Relaxed crystal structures

RhTe (P63/mmc), relaxed in vdW-DF-cx:
{"group": "P6_3/mmc", "cell": {"a": 4.019, "c": 5.634}, "sites": [["Rh", "2a", 0, 0, 0], ["Te", "2c", "1/3", "2/3", 0.25]]}

RhTe (P4/nmm), relaxed in vdW-DF-cx:
{"group": "P4/nmm", "origin": 1, "cell": {"a": 3.968, "c": 5.756}, "sites": [["Rh", "2a", 0, 0, 0], ["Te", "2c", 0, 0.5, 0.29]]}

RhTe2 (Pnnm), relaxed in vdW-DF-cx:
{"group": "Pnnm", "cell": {"a": 5.417, "b": 6.431, "c": 4.079}, "sites": [["Rh", "2a", 0, 0, 0], ["Te", "4g", 0.2242, 0.3655, 0]]}

RhTe2 (C2/m), relaxed in vdW-DF-cx:
{"group": "C2/m", "cell": {"a": 19.987, "b": 4.004, "c": 5.293, "beta": 90.59}, "sites": [["Rh", "2a", 0, 0, 0], ["Rh", "4i", 0.3405, 0, 0.5043], ["Te", "4i", 0.1209, 0, 0.2102], ["Te", "4i", 0.2195, 0, 0.7455], ["Te", "4i", 0.4553, 0, 0.2799]]}

RhTe2 (R-3m), relaxed in vdW-DF-cx:
{"group": "R-3m", "cell": {"a": 3.806, "c": 17.832}, "sites": [["Rh", "3a", 0, 0, 0], ["Te", "6c", 0, 0, 0.2511]]}

RhTe2 (P-3m1), relaxed in LDA:
{"group": "P-3m1", "cell": {"a": 3.885, "c": 5.25}, "sites": [["Rh", "1a", 0, 0, 0], ["Te", "2d", "1/3", "2/3", 0.2574]]}

RhTe (R-3m), relaxed in vdW-DF-cx:
{"group": "R-3m", "cell": {"a": 3.787, "c": 21.139}, "sites": [["Rh", "6c", 0, 0, 0.1278], ["Te", "6c", 0, 0, 0.2677]]}

Rh3Te4 (P63/mmc), relaxed in vdW-DF-cx:
{"group": "P6_3/mmc", "cell": {"a": 7.86, "c": 5.654}, "sites": [["Rh", "6g", 0.5, 0, 0], ["Te", "6h", 0.1603, 0.3206, 0.25], ["Te", "2d", "1/3", "2/3", 0.75]]}
